Relaxed structures from a DFT study of the reaction Br* + H* → HBr(g) (recombinative desorption) at two neighbouring top atoms (Ge-Br and Ge-H) on otherwise H-covered Si(111)

They can include metastable forms and reference structures, such as a clean host or a free molecule. Learned potentials proposed many of the starting structures, and made any amorphous part.

A slab (BrGe2H17Si70), relaxed in r2SCAN+rVV10 with the first 27 atoms held:
90
Lattice="11.5311 0 0 -5.7655 9.9862 0 0 0 27.5" pbc="T T F"
H 0 0 6
H 3.844 0 6
H 7.687 0 6
H -1.922 3.329 6
H 1.922 3.329 6
H 5.765 3.329 6
H -3.844 6.657 6
H 0 6.657 6
H 3.844 6.657 6
Si 0 0 7.49
Si 3.844 0 7.49
Si 7.687 0 7.49
Si -1.922 3.329 7.49
Si 1.922 3.329 7.49
Si 5.765 3.329 7.49
Si -3.844 6.657 7.49
Si 0 6.657 7.49
Si 3.844 6.657 7.49
Si 0 2.219 8.275
Si 3.844 2.219 8.275
Si 7.687 2.219 8.275
Si -1.922 5.548 8.275
Si 1.922 5.548 8.275
Si 5.766 5.548 8.275
Si -3.844 8.877 8.275
Si 0 8.877 8.275
Si 3.844 8.877 8.275
Si -0.001 2.219 10.624
Si 3.845 2.219 10.625
Si 7.688 2.22 10.625
Si -1.923 5.548 10.625
Si 1.923 5.549 10.625
Si 5.766 5.548 10.623
Si -3.844 8.878 10.621
Si -0.001 8.878 10.625
Si 3.844 8.877 10.624
Si 1.923 1.108 11.407
Si 5.767 1.11 11.411
Si 9.61 1.11 11.413
Si 0.001 4.439 11.413
Si 3.845 4.438 11.411
Si 7.688 4.439 11.41
Si -1.922 7.768 11.406
Si 1.922 7.769 11.412
Si 5.767 7.767 11.404
Si 1.924 1.107 13.759
Si 5.767 1.11 13.765
Si 9.609 1.11 13.768
Si -0.001 4.437 13.768
Si 3.847 4.439 13.763
Si 7.686 4.439 13.763
Si -1.926 7.772 13.756
Si 1.922 7.771 13.767
Si 5.772 7.772 13.755
Si 1.924 3.324 14.542
Si -0.005 6.661 14.541
Si 3.851 6.661 14.541
Si 0.002 0 14.551
Si 3.845 0.001 14.552
Si 7.689 0.002 14.556
Si -1.923 3.33 14.554
Si 5.767 3.329 14.554
Si -3.843 6.658 14.55
Si 3.844 0.002 16.904
Si 7.689 0.001 16.91
Si 1.945 3.289 16.891
Si 5.766 3.331 16.907
Si 9.589 3.344 16.903
Si -3.843 6.659 16.904
Si -0.047 6.685 16.893
Si 3.893 6.686 16.892
Si 5.769 9.964 16.902
Ge 1.927 5.555 17.59
Ge -0.007 2.214 17.7
Si 3.859 2.213 17.681
Si 7.684 2.221 17.672
Si 5.778 5.546 17.678
Si -1.934 5.551 17.678
Si -3.839 8.873 17.671
Si -0.002 8.887 17.679
Si 3.848 8.884 17.679
H 0.007 2.212 19.236
H 3.847 2.212 19.174
H 7.686 2.227 19.167
H -1.932 5.559 19.172
H 5.777 5.556 19.172
H -3.842 8.872 19.166
H -0.01 8.881 19.172
H 3.859 8.876 19.173
Br 1.926 5.558 19.943
